Crystal record: Cs3RbPt2Bi4 (Amm2)

Cs3RbPt2Bi4 was derived from Cs2PtBi2 (Cmcm; itself a constructed crystal) by replacing 25% of the Cs by Rb in an ordered pattern.

The geometry is from HSE06 (VASP, 450 eV cutoff) under symmetry constraints. Values from r2SCAN (VASP) and the machine-learned potential PET-OMat-S follow a separate relaxation.

Computing times, on virtual CPUs of a shared Intel Xeon server
Method | k-points | One run
HSE06 (VASP) | 2×2×2 | 6.7 min on 16 CPUs
r2SCAN (VASP) | 4×4×4 | 4.4 min on 4 CPUs
SCAN+rVV10 (VASP) | 4×4×4 | 8.8 min on 2 CPUs
PBE0 (VASP) | 2×2×2 | 3.2 min on 12 CPUs
G0W0@r2SCAN (VASP) | 2×2×2 | 18 min on 16 CPUs
evGW0@PBEsol (VASP) | 2×2×2 | 18 min on 16 CPUs
PET-OMat-S | n/a | under 1 s on 1 CPU
One run is the wall time to compute the 10-atom cell from scratch, at fixed geometry with those k-points, plus any analysis of its bands, orbitals and charges, which differs between methods. Semilocal runs correct the energies, forces and stresses of HSE06 (VASP) for a coarse k-mesh, and a single run's time leaves them out.

A machine-learned potential finds that this structure, once disturbed, distorts and gains at least 12 meV per atom. Spin-orbit coupling is left out of the properties listed below, though the crystal holds Bi and Pt. The HSE06 k-mesh is coarse, which can put its gap about 0.1 eV off.

Orthorhombic, Amm2 (No. 38), with a = 7.131 Å, b = 7.809 Å, c = 14.888 Å
Rb 2b (1/2, 0, 0.1907)
Cs 2a (0, 0, 0.8060), 2b (1/2, 0, 0.6090), 2a (0, 0, 0.3915)
Pt 4c (0.250, 0, 0.0006)
Bi 4e (1/2, 0.311, 0.4012), 4d (0, 0.189, 0.0996)

At 0 K, PET-OMat-S finds a vibration that is very soft or unstable.

Property | HSE06 | r2SCAN | PET-OMat-S
Band gap (eV) | 0.95 | 0.67 | n/a
Formation energy (eV/atom) | −0.477 | −0.484 | −0.338
Volume per atom (Å³) | 41.45 | 40.89 | 42.56
Bulk modulus (GPa) | n/a | n/a | 14
Harmonic-mean electron mass (m_e) | n/a | 0.262 | n/a

In HSE06 the valence edge is mainly Bi p and Pt d. The self-consistent evGW0@PBEsol in the program VASP gives a band gap of 0.78 eV. PBE0 typically makes a semiconductor's gap 0.5 eV too wide. The hybrid PBE0 in the program VASP disagrees on the band gap, giving 1.61 eV. PBEsol in the program VASP disagrees on the band gap, giving 0.34 eV.